Relaxed structures: MgI2 on In2Se3-tet

In the stack, the two sheets are strained by up to about 3% to share a cell.

The stack (I14In14Mg7Se21), relaxed in r2SCAN+rVV10:
56
Lattice="10.8344 0 0 -5.4172 9.3829 0 0 0 27.7217" pbc="T T F"
Se 0.003 0 7.031
Se 6.968 1.341 7.031
Se 3.098 2.681 7.031
Se -0.77 4.022 7.03
Se 6.194 5.363 7.031
Se 2.324 6.703 7.03
Se -1.545 8.042 7.03
In 2.325 0.447 8.319
In 9.291 1.788 8.319
In 5.42 3.129 8.319
In 1.551 4.469 8.321
In -2.318 5.808 8.32
In 4.645 7.15 8.32
In 0.776 8.489 8.32
Se 4.648 0.892 9.984
Se 0.776 2.235 9.989
Se 7.744 3.579 9.984
Se 3.871 4.914 9.986
Se 0.005 6.256 9.988
Se -3.865 7.597 9.99
Se 3.102 8.935 9.987
In 4.644 0.889 12.499
In 0.772 2.233 12.505
In 7.746 3.584 12.498
In 3.867 4.916 12.501
In 0.006 6.256 12.504
In -3.866 7.601 12.506
In 3.108 8.93 12.503
Se 0.007 0.004 13.72
Se 6.977 1.346 13.681
Se 3.097 2.67 13.701
Se -0.771 4.03 13.713
Se 6.182 5.364 13.701
Se 2.327 6.701 13.717
Se -1.538 8.038 13.713
I -0.463 2.394 17.346
I 0.304 6.424 17.339
I 4.179 7.764 17.34
I -2.795 9.114 17.345
I 6.487 1.057 17.385
I 3.411 3.762 17.363
I 7.291 5.079 17.363
Mg 0.295 0.166 19.055
Mg 4.163 1.508 19.06
Mg 8.035 2.849 19.06
Mg 1.068 4.189 19.056
Mg 4.938 5.53 19.058
Mg -2.025 6.87 19.056
Mg 1.843 8.207 19.057
I 8.823 0.615 20.743
I 1.856 1.958 20.743
I 5.725 3.299 20.747
I -1.236 4.637 20.744
I 2.628 5.981 20.744
I 6.499 7.319 20.741
I -0.469 8.655 20.745
